Relaxed surfaces of BaV4O10 (C2/m)

Miller indices refer to the conventional cell with roughly a = 11.7 Å, b = 3.7 Å, c = 9.3 Å, beta = 101.3°. A slab's termination, or an adsorbate's site, needn't be the most stable one. Unless it was free, the lattice is the bulk crystal's, which may come from another functional.

A (001) slab (4 Ba, 40 O and 16 V atoms), relaxed in r2SCAN:
60
Lattice="6.0472 0 0 -2.2809 7.061 0 0 0 32.3212" pbc="T T F"
O 1.732 0.556 7.876
O 0.591 4.087 7.876
O 5.204 1.674 8.127
O 3.163 2.968 8.13
O 4.064 5.204 8.127
O 2.022 6.499 8.13
V 0.124 0.036 8.493
V 3.336 1.076 8.495
V -1.017 3.566 8.493
V 2.196 4.606 8.495
O 0.347 0.109 10.108
O 3.112 1.002 10.11
O -0.794 3.639 10.108
O 1.972 4.533 10.11
Ba 1.157 2.32 11.596
Ba 0.016 5.851 11.596
O 0.312 0.098 13.082
O 3.068 0.989 13.091
O -0.828 3.628 13.082
O 1.928 4.519 13.091
V 0.051 0.012 14.69
V 3.303 1.066 14.712
V -1.089 3.542 14.69
V 2.163 4.597 14.712
O 3.109 2.952 14.933
O 1.969 6.482 14.933
O 5.188 1.669 15.086
O 4.048 5.199 15.086
O 1.697 0.545 15.29
O 0.556 4.075 15.29
O 3.452 1.11 17.031
O 2.311 4.641 17.031
O 4.867 3.517 17.235
O 3.726 7.047 17.235
O 0.898 2.234 17.389
O -0.242 5.764 17.389
V 1.845 0.589 17.609
V 5.097 1.643 17.632
V 0.704 4.119 17.609
V 3.956 5.174 17.632
O 2.08 0.666 19.23
O 4.836 1.557 19.239
O 0.939 4.197 19.23
O 3.696 5.088 19.239
Ba 2.851 2.865 20.725
Ba 1.711 6.396 20.725
O 2.036 0.653 22.211
O 4.801 1.546 22.213
O 0.895 4.183 22.211
O 3.661 5.077 22.213
V 1.812 0.579 23.826
V 5.024 1.619 23.829
V 0.671 4.109 23.826
V 3.884 5.15 23.829
O 0.845 2.217 24.191
O 4.851 3.512 24.195
O -0.295 5.748 24.191
O 3.71 7.042 24.195
O 3.416 1.099 24.446
O 2.276 4.629 24.446
